Relaxed structures from a DFT study of a neutral Te atom on Si's site in Cl-covered Si(001)-2×1

They can include metastable forms and reference structures, such as a clean host or a free molecule. Learned potentials proposed many of the starting structures, and made any amorphous part.

A slab (Cl16H32Si223Te), relaxed in r2SCAN+rVV10 with the first 64 atoms held:
272
Lattice="15.3748 0 0 0 15.3748 0 0 0 32.5" pbc="T T F"
H 1.133 1.922 6
H 2.711 1.922 6
H 4.977 1.922 6
H 6.554 1.922 6
H 8.82 1.922 6
H 10.398 1.922 6
H 12.664 1.922 6
H 14.242 1.922 6
H 1.133 5.766 6
H 2.711 5.766 6
H 4.977 5.766 6
H 6.554 5.766 6
H 8.82 5.766 6
H 10.398 5.766 6
H 12.664 5.766 6
H 14.242 5.766 6
H 1.133 9.609 6
H 2.711 9.609 6
H 4.977 9.609 6
H 6.554 9.609 6
H 8.82 9.609 6
H 10.398 9.609 6
H 12.664 9.609 6
H 14.242 9.609 6
H 1.133 13.453 6
H 2.711 13.453 6
H 4.977 13.453 6
H 6.554 13.453 6
H 8.82 13.453 6
H 10.398 13.453 6
H 12.664 13.453 6
H 14.242 13.453 6
Si 0 1.922 6.968
Si 3.844 1.922 6.968
Si 7.687 1.922 6.968
Si 11.531 1.922 6.968
Si 0 5.766 6.968
Si 3.844 5.766 6.968
Si 7.687 5.766 6.968
Si 11.531 5.766 6.968
Si 0 9.609 6.968
Si 3.844 9.609 6.968
Si 7.687 9.609 6.968
Si 11.531 9.609 6.968
Si 0 13.453 6.968
Si 3.844 13.453 6.968
Si 7.687 13.453 6.968
Si 11.531 13.453 6.968
Si 0 0 8.327
Si 3.844 0 8.327
Si 7.687 0 8.327
Si 11.531 0 8.327
Si 0 3.844 8.327
Si 3.844 3.844 8.327
Si 7.687 3.844 8.327
Si 11.531 3.844 8.327
Si 0 7.687 8.327
Si 3.844 7.687 8.327
Si 7.687 7.687 8.327
Si 11.531 7.687 8.327
Si 0 11.531 8.327
Si 3.844 11.531 8.327
Si 7.687 11.531 8.327
Si 11.531 11.531 8.327
Si 1.922 0.002 9.679
Si 5.766 0 9.687
Si 9.609 0.001 9.681
Si 13.453 0.001 9.687
Si 1.922 3.844 9.681
Si 5.765 3.844 9.687
Si 9.609 3.844 9.682
Si 13.453 3.844 9.687
Si 1.922 7.687 9.681
Si 5.765 7.687 9.687
Si 9.609 7.687 9.682
Si 13.453 7.688 9.687
Si 1.922 11.529 9.68
Si 5.765 11.53 9.687
Si 9.609 11.53 9.681
Si 13.453 11.531 9.687
Si 1.922 1.923 11.038
Si 5.765 1.922 11.049
Si 9.609 1.922 11.039
Si 13.453 1.922 11.049
Si 1.922 5.766 11.037
Si 5.765 5.766 11.048
Si 9.609 5.766 11.039
Si 13.454 5.765 11.048
Si 1.922 9.608 11.038
Si 5.765 9.609 11.049
Si 9.609 9.609 11.039
Si 13.453 9.609 11.049
Si 1.922 13.453 11.029
Si 5.765 13.452 11.047
Si 9.609 13.453 11.036
Si 13.453 13.453 11.047
Si 0.007 1.922 12.403
Si 3.837 1.923 12.403
Si 7.694 1.922 12.403
Si 11.525 1.922 12.403
Si 0.007 5.765 12.402
Si 3.836 5.766 12.402
Si 7.692 5.766 12.402
Si 11.526 5.765 12.402
Si 0.006 9.608 12.403
Si 3.837 9.609 12.403
Si 7.693 9.609 12.403
Si 11.525 9.609 12.403
Si 0.01 13.453 12.394
Si 3.833 13.453 12.394
Si 7.694 13.453 12.4
Si 11.525 13.453 12.4
Si 7.697 -0.001 13.76
Si 11.522 -0.001 13.76
Si 0.01 3.845 13.763
Si 3.833 3.845 13.763
Si 7.696 3.845 13.762
Si 11.522 3.845 13.762
Si 0.01 7.686 13.763
Si 3.834 7.686 13.764
Si 7.696 7.686 13.762
Si 11.522 7.686 13.762
Si 0.013 11.535 13.756
Si 3.83 11.535 13.756
Si 7.697 11.532 13.76
Si 11.521 11.532 13.76
Si 0.014 15.371 13.756
Si 3.831 15.371 13.756
Si 1.922 0 15.14
Si 9.609 -0.001 15.14
Si 1.922 3.845 15.143
Si 5.765 3.844 15.101
Si 9.609 3.843 15.139
Si 13.453 3.843 15.101
Si 1.921 7.686 15.143
Si 5.766 7.688 15.101
Si 9.609 7.688 15.139
Si 13.453 7.687 15.101
Si 1.922 11.531 15.14
Si 5.76 11.538 15.091
Si 9.609 11.531 15.14
Si 13.457 11.538 15.092
Si 5.761 15.368 15.092
Si 13.459 15.368 15.091
Si 5.757 1.913 16.439
Si 13.463 1.912 16.439
Si 5.756 9.619 16.439
Si 13.462 9.618 16.438
Si 1.922 1.922 16.509
Si 9.61 1.923 16.508
Si 1.922 5.766 16.513
Si 5.766 5.766 16.456
Si 9.609 5.766 16.508
Si 13.452 5.765 16.456
Si 1.922 9.609 16.509
Si 9.609 9.608 16.508
Si 1.922 13.453 16.507
Si 5.764 13.453 16.451
Si 9.609 13.453 16.512
Si 13.454 13.453 16.451
Si 3.875 1.92 17.838
Si 7.65 1.906 17.826
Si 11.569 1.907 17.826
Si 15.345 1.918 17.838
Si 3.877 5.766 17.845
Si 7.659 5.765 17.844
Si 11.559 5.766 17.844
Si 15.342 5.765 17.845
Si 3.873 9.613 17.838
Si 7.649 9.624 17.826
Si 11.568 9.625 17.826
Si 15.344 9.611 17.838
Si 3.874 13.454 17.838
Si 7.655 13.452 17.842
Si 11.564 13.453 17.842
Si 15.345 13.452 17.838
Si 3.888 -0.001 19.199
Si 11.576 -0.001 19.204
Si 3.891 3.843 19.201
Si 7.611 3.826 19.176
Si 11.612 3.828 19.174
Si 15.329 3.841 19.2
Si 3.89 7.69 19.2
Si 7.606 7.703 19.174
Si 11.608 7.705 19.175
Si 15.327 7.688 19.201
Si 3.889 11.533 19.199
Si 7.643 11.532 19.205
Si 11.576 11.533 19.205
Si 15.331 11.532 19.199
Si 7.643 15.372 19.205
Si 15.33 15.372 19.199
Si 9.613 3.554 20.309
Si 9.606 7.978 20.307
Si 1.921 -0.001 20.465
Si 1.923 3.838 20.463
Si 1.921 7.693 20.463
Si 1.923 11.532 20.465
Si 9.609 11.559 20.471
Si 9.609 15.347 20.471
Si 5.763 11.538 20.648
Si 13.455 11.537 20.648
Si 5.764 15.369 20.648
Si 13.455 15.368 20.648
Si 5.765 3.84 20.657
Si 13.454 3.842 20.656
Si 5.764 7.689 20.656
Si 13.453 7.69 20.657
Si 9.611 1.845 21.834
Si 1.922 1.919 21.792
Si 1.922 5.766 21.78
Te 9.609 5.766 21.789
Si 1.922 9.612 21.792
Si 9.607 9.686 21.834
Si 1.922 13.453 21.795
Si 9.609 13.453 21.806
Si 5.765 1.914 22.043
Si 13.454 1.914 22.043
Si 5.752 5.766 22.045
Si 13.466 5.765 22.045
Si 5.764 9.616 22.043
Si 13.453 9.617 22.043
Si 5.764 13.453 22.046
Si 13.454 13.453 22.046
Si 0.098 1.918 23.282
Si 3.746 1.918 23.282
Si 7.78 1.905 23.295
Si 11.442 1.903 23.296
Si 0.108 5.766 23.282
Si 3.735 5.765 23.282
Si 0.098 9.613 23.282
Si 3.745 9.613 23.282
Si 7.777 9.627 23.296
Si 11.439 9.625 23.295
Si 0.097 13.453 23.285
Si 3.747 13.452 23.285
Si 7.781 13.455 23.286
Si 11.437 13.451 23.286
Si 7.601 5.767 23.529
Si 11.617 5.763 23.529
Si 0.714 -0.001 24.499
Si 3.129 -0.001 24.499
Si 0.713 3.84 24.494
Si 3.13 3.839 24.494
Si 8.41 3.791 24.535
Si 10.813 3.788 24.538
Si 0.713 7.692 24.494
Si 3.13 7.691 24.494
Si 8.405 7.742 24.538
Si 10.809 7.739 24.535
Si 0.714 11.532 24.499
Si 3.13 11.532 24.499
Si 8.4 11.545 24.507
Si 10.815 11.542 24.506
Si 8.404 15.363 24.507
Si 10.818 15.361 24.507
Cl 0.004 0.003 26.432
Cl 3.837 0.003 26.432
Cl 3.848 3.849 26.424
Cl 15.373 3.849 26.425
Cl 3.845 7.682 26.425
Cl 15.371 7.682 26.424
Cl 0.006 11.529 26.432
Cl 3.84 11.528 26.431
Cl 11.524 11.544 26.439
Cl 7.694 11.55 26.441
Cl 7.695 15.362 26.44
Cl 11.524 15.355 26.441
Cl 7.725 3.763 26.478
Cl 11.497 3.758 26.481
Cl 7.722 7.773 26.481
Cl 11.493 7.768 26.478

A slab (Cl16H32Si223Te), relaxed in r2SCAN+rVV10 with the first 64 atoms held:
272
Lattice="15.3748 0 0 0 15.3748 0 0 0 32.5" pbc="T T F"
H 1.133 1.922 6
H 2.711 1.922 6
H 4.977 1.922 6
H 6.554 1.922 6
H 8.82 1.922 6
H 10.398 1.922 6
H 12.664 1.922 6
H 14.242 1.922 6
H 1.133 5.766 6
H 2.711 5.766 6
H 4.977 5.766 6
H 6.554 5.766 6
H 8.82 5.766 6
H 10.398 5.766 6
H 12.664 5.766 6
H 14.242 5.766 6
H 1.133 9.609 6
H 2.711 9.609 6
H 4.977 9.609 6
H 6.554 9.609 6
H 8.82 9.609 6
H 10.398 9.609 6
H 12.664 9.609 6
H 14.242 9.609 6
H 1.133 13.453 6
H 2.711 13.453 6
H 4.977 13.453 6
H 6.554 13.453 6
H 8.82 13.453 6
H 10.398 13.453 6
H 12.664 13.453 6
H 14.242 13.453 6
Si 0 1.922 6.968
Si 3.844 1.922 6.968
Si 7.687 1.922 6.968
Si 11.531 1.922 6.968
Si 0 5.766 6.968
Si 3.844 5.766 6.968
Si 7.687 5.766 6.968
Si 11.531 5.766 6.968
Si 0 9.609 6.968
Si 3.844 9.609 6.968
Si 7.687 9.609 6.968
Si 11.531 9.609 6.968
Si 0 13.453 6.968
Si 3.844 13.453 6.968
Si 7.687 13.453 6.968
Si 11.531 13.453 6.968
Si 0 0 8.327
Si 3.844 0 8.327
Si 7.687 0 8.327
Si 11.531 0 8.327
Si 0 3.844 8.327
Si 3.844 3.844 8.327
Si 7.687 3.844 8.327
Si 11.531 3.844 8.327
Si 0 7.687 8.327
Si 3.844 7.687 8.327
Si 7.687 7.687 8.327
Si 11.531 7.687 8.327
Si 0 11.531 8.327
Si 3.844 11.531 8.327
Si 7.687 11.531 8.327
Si 11.531 11.531 8.327
Si 1.922 0.001 9.68
Si 5.765 0 9.687
Si 9.609 0 9.681
Si 13.453 0 9.687
Si 1.922 3.844 9.681
Si 5.765 3.844 9.688
Si 9.609 3.844 9.681
Si 13.453 3.844 9.688
Si 1.922 7.687 9.681
Si 5.765 7.687 9.687
Si 9.609 7.688 9.681
Si 13.453 7.688 9.688
Si 1.922 11.53 9.68
Si 5.765 11.531 9.687
Si 9.609 11.531 9.681
Si 13.453 11.531 9.687
Si 1.923 1.922 11.037
Si 5.764 1.922 11.049
Si 9.608 1.922 11.038
Si 13.454 1.922 11.049
Si 1.923 5.766 11.036
Si 5.764 5.766 11.048
Si 9.608 5.766 11.037
Si 13.454 5.766 11.048
Si 1.923 9.609 11.037
Si 5.764 9.609 11.049
Si 9.608 9.609 11.038
Si 13.454 9.609 11.049
Si 1.924 13.453 11.033
Si 5.764 13.453 11.048
Si 9.607 13.453 11.037
Si 13.455 13.453 11.048
Si 0.008 1.921 12.402
Si 3.837 1.923 12.404
Si 7.692 1.921 12.402
Si 11.524 1.921 12.401
Si 0.008 5.765 12.401
Si 3.836 5.766 12.403
Si 7.692 5.765 12.402
Si 11.524 5.766 12.4
Si 0.008 9.61 12.402
Si 3.837 9.609 12.404
Si 7.692 9.61 12.402
Si 11.524 9.611 12.401
Si 0.013 13.453 12.398
Si 3.836 13.453 12.401
Si 7.692 13.453 12.402
Si 11.524 13.453 12.397
Si 3.831 -0.001 13.761
Si 7.694 -0.001 13.762
Si 0.015 3.844 13.76
Si 3.833 3.845 13.764
Si 7.693 3.844 13.761
Si 11.521 3.844 13.759
Si 0.015 7.687 13.76
Si 3.833 7.687 13.763
Si 7.694 7.687 13.761
Si 11.521 7.688 13.758
Si 0.017 11.534 13.759
Si 3.831 11.532 13.761
Si 7.694 11.531 13.762
Si 11.521 11.534 13.758
Si 0.017 15.372 13.759
Si 11.521 15.373 13.758
Si 1.924 0.002 15.148
Si 1.923 3.845 15.147
Si 5.764 3.845 15.103
Si 9.608 3.842 15.137
Si 13.455 3.842 15.093
Si 1.923 7.686 15.147
Si 5.764 7.686 15.103
Si 9.608 7.689 15.137
Si 13.455 7.689 15.093
Si 1.924 11.529 15.147
Si 5.76 11.533 15.1
Si 9.608 11.535 15.138
Si 13.457 11.54 15.089
Si 5.76 15.373 15.1
Si 9.608 15.372 15.138
Si 13.457 15.366 15.089
Si 13.464 1.912 16.432
Si 13.461 5.766 16.441
Si 13.465 9.619 16.432
Si 1.927 1.925 16.518
Si 5.754 1.92 16.45
Si 9.606 1.919 16.503
Si 1.927 5.766 16.518
Si 5.76 5.766 16.458
Si 9.604 5.766 16.502
Si 1.927 9.606 16.518
Si 5.754 9.611 16.45
Si 9.606 9.612 16.503
Si 1.921 13.453 16.514
Si 5.758 13.453 16.454
Si 9.604 13.453 16.511
Si 13.45 13.453 16.452
Si 7.649 1.909 17.829
Si 11.573 1.902 17.811
Si 15.342 1.918 17.837
Si 7.658 5.766 17.84
Si 11.563 5.766 17.818
Si 15.344 5.766 17.841
Si 7.649 9.622 17.83
Si 11.573 9.628 17.812
Si 15.342 9.613 17.837
Si 3.871 13.453 17.848
Si 7.649 13.453 17.841
Si 11.556 13.453 17.841
Si 15.34 13.453 17.842
Si 3.876 1.934 17.859
Si 3.876 5.766 17.859
Si 3.876 9.597 17.859
Si 3.884 0.004 19.206
Si 11.57 0.002 19.2
Si 15.323 -0.001 19.202
Si 7.607 3.832 19.186
Si 11.626 3.829 19.155
Si 15.336 3.84 19.195
Si 3.908 3.855 19.233
Si 3.907 7.676 19.233
Si 7.606 7.699 19.187
Si 11.625 7.702 19.155
Si 15.335 7.691 19.195
Si 3.884 11.527 19.206
Si 7.629 11.533 19.203
Si 11.571 11.529 19.2
Si 15.324 11.531 19.202
Si 7.629 15.373 19.204
Si 9.634 3.683 20.328
Si 9.633 7.847 20.329
Si 1.915 0.003 20.469
Si 1.918 3.847 20.472
Si 1.918 7.685 20.472
Si 1.915 11.529 20.469
Si 9.599 11.534 20.462
Si 9.599 15.372 20.463
Si 5.756 0.008 20.659
Si 13.445 -0.001 20.651
Si 13.46 3.832 20.65
Si 5.782 3.878 20.705
Si 5.781 7.654 20.705
Si 13.46 7.699 20.65
Si 5.756 11.523 20.659
Si 13.445 11.532 20.651
Si 1.91 1.924 21.798
Si 9.581 1.898 21.822
Si 1.875 5.766 21.8
Te 9.391 5.765 21.824
Si 1.91 9.608 21.798
Si 9.58 9.633 21.822
Si 1.916 13.453 21.794
Si 9.608 13.453 21.787
Si 13.437 1.917 22.049
Si 13.439 5.766 22.026
Si 13.437 9.614 22.05
Si 5.754 13.453 22.038
Si 13.441 13.453 22.046
Si 5.761 1.929 22.058
Si 5.761 9.603 22.058
Si 5.798 5.766 22.172
Si 0.083 1.922 23.286
Si 3.733 1.93 23.289
Si 11.412 1.935 23.29
Si 7.765 1.97 23.324
Si 0.063 5.766 23.298
Si 3.711 5.766 23.268
Si 0.083 9.609 23.286
Si 3.733 9.601 23.29
Si 7.765 9.562 23.325
Si 11.412 9.597 23.29
Si 0.088 13.453 23.28
Si 3.738 13.453 23.287
Si 7.778 13.453 23.259
Si 11.423 13.453 23.29
Si 11.474 5.766 23.351
Si 6.898 5.766 24.31
Si 0.702 -0.001 24.496
Si 3.119 0.003 24.498
Si 8.375 0.002 24.484
Si 10.791 0.005 24.499
Si 0.695 3.841 24.505
Si 10.744 3.839 24.509
Si 3.112 3.854 24.501
Si 0.695 7.69 24.505
Si 3.112 7.677 24.502
Si 10.744 7.693 24.509
Si 0.702 11.532 24.496
Si 3.119 11.528 24.498
Si 8.375 11.531 24.484
Si 10.791 11.527 24.499
Si 8.306 3.871 24.652
Si 8.306 7.661 24.652
Cl 3.816 -0.001 26.434
Cl 11.493 0.015 26.433
Cl 3.811 3.833 26.434
Cl 15.368 3.837 26.44
Cl 11.604 3.889 26.379
Cl 11.606 7.643 26.378
Cl 3.81 7.701 26.436
Cl 15.368 7.695 26.44
Cl 3.815 11.534 26.434
Cl 11.492 11.516 26.434
Cl 15.363 11.536 26.427
Cl 7.644 11.621 26.404
Cl 7.644 15.285 26.403
Cl 15.363 15.371 26.426
Cl 8.023 3.42 26.657
Cl 8.023 8.111 26.657

A slab (Cl16H32Si223Te), relaxed in r2SCAN+rVV10 with the first 64 atoms held:
272
Lattice="15.3748 0 0 0 15.3748 0 0 0 32.5" pbc="T T F"
H 1.133 1.922 6
H 2.711 1.922 6
H 4.977 1.922 6
H 6.554 1.922 6
H 8.82 1.922 6
H 10.398 1.922 6
H 12.664 1.922 6
H 14.242 1.922 6
H 1.133 5.766 6
H 2.711 5.766 6
H 4.977 5.766 6
H 6.554 5.766 6
H 8.82 5.766 6
H 10.398 5.766 6
H 12.664 5.766 6
H 14.242 5.766 6
H 1.133 9.609 6
H 2.711 9.609 6
H 4.977 9.609 6
H 6.554 9.609 6
H 8.82 9.609 6
H 10.398 9.609 6
H 12.664 9.609 6
H 14.242 9.609 6
H 1.133 13.453 6
H 2.711 13.453 6
H 4.977 13.453 6
H 6.554 13.453 6
H 8.82 13.453 6
H 10.398 13.453 6
H 12.664 13.453 6
H 14.242 13.453 6
Si 0 1.922 6.968
Si 3.844 1.922 6.968
Si 7.687 1.922 6.968
Si 11.531 1.922 6.968
Si 0 5.766 6.968
Si 3.844 5.766 6.968
Si 7.687 5.766 6.968
Si 11.531 5.766 6.968
Si 0 9.609 6.968
Si 3.844 9.609 6.968
Si 7.687 9.609 6.968
Si 11.531 9.609 6.968
Si 0 13.453 6.968
Si 3.844 13.453 6.968
Si 7.687 13.453 6.968
Si 11.531 13.453 6.968
Si 0 0 8.327
Si 3.844 0 8.327
Si 7.687 0 8.327
Si 11.531 0 8.327
Si 0 3.844 8.327
Si 3.844 3.844 8.327
Si 7.687 3.844 8.327
Si 11.531 3.844 8.327
Si 0 7.687 8.327
Si 3.844 7.687 8.327
Si 7.687 7.687 8.327
Si 11.531 7.687 8.327
Si 0 11.531 8.327
Si 3.844 11.531 8.327
Si 7.687 11.531 8.327
Si 11.531 11.531 8.327
Si 1.922 0 9.681
Si 5.766 0 9.685
Si 9.61 0 9.681
Si 13.453 0.001 9.679
Si 1.922 3.843 9.682
Si 5.766 3.843 9.687
Si 9.609 3.843 9.682
Si 13.453 3.843 9.687
Si 1.922 7.687 9.683
Si 5.766 7.687 9.688
Si 9.609 7.687 9.682
Si 13.453 7.687 9.687
Si 1.922 11.532 9.682
Si 5.766 11.532 9.687
Si 9.61 11.532 9.682
Si 13.453 11.532 9.687
Si 1.921 1.921 11.039
Si 5.766 1.92 11.048
Si 9.61 1.92 11.039
Si 13.453 1.918 11.042
Si 1.921 5.765 11.039
Si 5.766 5.764 11.049
Si 9.61 5.765 11.039
Si 13.453 5.766 11.048
Si 1.921 9.61 11.039
Si 5.766 9.61 11.049
Si 9.61 9.609 11.039
Si 13.453 9.609 11.048
Si 1.921 13.455 11.039
Si 5.765 13.455 11.048
Si 9.61 13.454 11.038
Si 13.452 13.459 11.04
Si 0.002 1.916 12.399
Si 3.838 1.919 12.403
Si 7.694 1.919 12.403
Si 11.53 1.917 12.398
Si 0.005 5.764 12.404
Si 3.838 5.764 12.403
Si 7.694 5.763 12.403
Si 11.526 5.765 12.403
Si 0.005 9.609 12.403
Si 3.838 9.611 12.403
Si 7.693 9.61 12.402
Si 11.527 9.61 12.403
Si 0 13.459 12.397
Si 3.837 13.456 12.402
Si 7.694 13.456 12.402
Si 11.53 13.459 12.398
Si 0.009 -0.001 13.765
Si 3.835 0 13.765
Si 7.697 -0.001 13.766
Si 11.522 0.001 13.765
Si 0.002 3.836 13.754
Si 3.833 3.84 13.759
Si 7.699 3.84 13.759
Si 11.529 3.838 13.754
Si 0.009 7.687 13.763
Si 3.833 7.687 13.76
Si 7.698 7.687 13.759
Si 11.522 7.688 13.764
Si 0 11.538 13.751
Si 3.832 11.535 13.758
Si 7.699 11.534 13.757
Si 11.53 11.539 13.752
Si 1.923 0 15.146
Si 5.766 0 15.106
Si 9.609 0 15.146
Si 13.453 -0.001 15.106
Si 1.913 3.831 15.128
Si 5.766 3.836 15.098
Si 9.619 3.831 15.129
Si 13.453 3.841 15.104
Si 1.923 7.687 15.143
Si 5.766 7.687 15.097
Si 9.608 7.687 15.143
Si 13.453 7.686 15.107
Si 1.91 11.545 15.124
Si 5.765 11.539 15.095
Si 9.619 11.544 15.125
Si 13.453 11.531 15.104
Si 5.766 5.759 16.444
Si 5.766 9.616 16.44
Si 1.924 1.922 16.515
Si 5.766 1.922 16.462
Si 9.609 1.92 16.516
Si 13.453 1.922 16.459
Si 1.907 5.752 16.495
Si 9.626 5.752 16.496
Si 13.454 5.763 16.46
Si 1.904 9.625 16.49
Si 9.625 9.623 16.492
Si 13.452 9.609 16.46
Si 1.923 13.454 16.513
Si 5.766 13.452 16.46
Si 9.609 13.452 16.513
Si 13.453 13.451 16.458
Si 11.56 1.921 17.848
Si 15.347 1.922 17.846
Si 3.862 5.719 17.804
Si 7.671 5.72 17.805
Si 11.559 9.607 17.85
Si 15.346 9.609 17.849
Si 3.858 9.658 17.797
Si 7.671 9.656 17.801
Si 11.56 13.449 17.845
Si 3.875 13.457 17.849
Si 7.657 13.455 17.849
Si 15.347 13.451 17.845
Si 3.876 1.92 17.852
Si 7.657 1.919 17.851
Si 11.561 5.761 17.851
Si 15.347 5.762 17.85
Si 3.649 7.693 19
Si 7.878 7.69 19.008
Si 3.891 0 19.215
Si 7.642 -0.002 19.215
Si 3.893 3.839 19.217
Si 7.641 3.838 19.215
Si 11.577 3.841 19.212
Si 15.331 3.842 19.21
Si 11.587 7.683 19.211
Si 15.319 7.686 19.21
Si 3.89 11.536 19.21
Si 7.644 11.536 19.212
Si 11.577 11.528 19.208
Si 15.33 11.529 19.208
Si 11.572 15.372 19.204
Si 15.335 15.373 19.203
Si 1.922 -0.001 20.478
Si 1.922 3.84 20.48
Si 9.61 3.839 20.482
Si 1.887 7.685 20.497
Si 9.644 7.681 20.501
Si 1.921 11.53 20.477
Si 9.612 11.529 20.479
Si 9.61 15.372 20.479
Si 13.454 15.37 20.645
Si 5.769 3.807 20.674
Si 13.455 3.841 20.662
Te 5.764 7.669 20.694
Si 13.453 7.683 20.665
Si 13.454 11.527 20.66
Si 5.767 11.557 20.664
Si 5.767 15.371 20.671
Si 1.921 1.92 21.811
Si 9.613 1.918 21.812
Si 1.926 5.757 21.819
Si 9.607 5.754 21.824
Si 1.924 9.613 21.815
Si 9.609 9.612 21.817
Si 9.612 13.449 21.809
Si 1.92 13.45 21.807
Si 13.455 1.91 22.041
Si 13.454 13.454 22.041
Si 5.77 1.911 22.078
Si 13.455 5.762 22.057
Si 13.455 9.605 22.054
Si 5.765 13.453 22.071
Si 5.769 5.482 22.319
Si 5.771 9.848 22.277
Si 0.087 1.912 23.29
Si 3.74 1.923 23.308
Si 7.797 1.921 23.311
Si 11.448 1.91 23.29
Si 0.096 5.758 23.307
Si 11.441 5.755 23.307
Si 0.096 9.608 23.304
Si 11.44 9.607 23.303
Si 3.739 13.446 23.303
Si 7.792 13.443 23.306
Si 0.088 13.453 23.289
Si 11.445 13.453 23.288
Si 3.702 5.734 23.368
Si 7.832 5.732 23.377
Si 3.706 9.626 23.356
Si 7.829 9.621 23.362
Si 0.671 3.824 24.531
Si 10.867 3.821 24.532
Si 0.7 7.684 24.532
Si 3.114 7.683 24.547
Si 10.84 7.682 24.532
Si 0.678 11.54 24.525
Si 10.857 11.539 24.525
Si 3.087 11.554 24.549
Si 0.705 15.37 24.509
Si 3.12 15.37 24.51
Si 8.414 15.368 24.511
Si 10.829 15.368 24.51
Si 3.077 3.809 24.559
Si 8.461 3.807 24.565
Si 8.426 7.681 24.558
Si 8.447 11.551 24.553
Cl 11.591 11.535 26.448
Cl 15.321 11.539 26.449
Cl 3.829 15.366 26.444
Cl 7.707 15.367 26.446
Cl 11.54 15.366 26.442
Cl 15.37 15.371 26.442
Cl 3.791 3.81 26.489
Cl 7.749 3.809 26.496
Cl 11.61 3.825 26.452
Cl 15.306 3.833 26.452
Cl 3.839 7.688 26.474
Cl 7.722 7.69 26.493
Cl 11.574 7.685 26.457
Cl 15.348 7.689 26.459
Cl 3.802 11.551 26.479
Cl 7.737 11.551 26.484
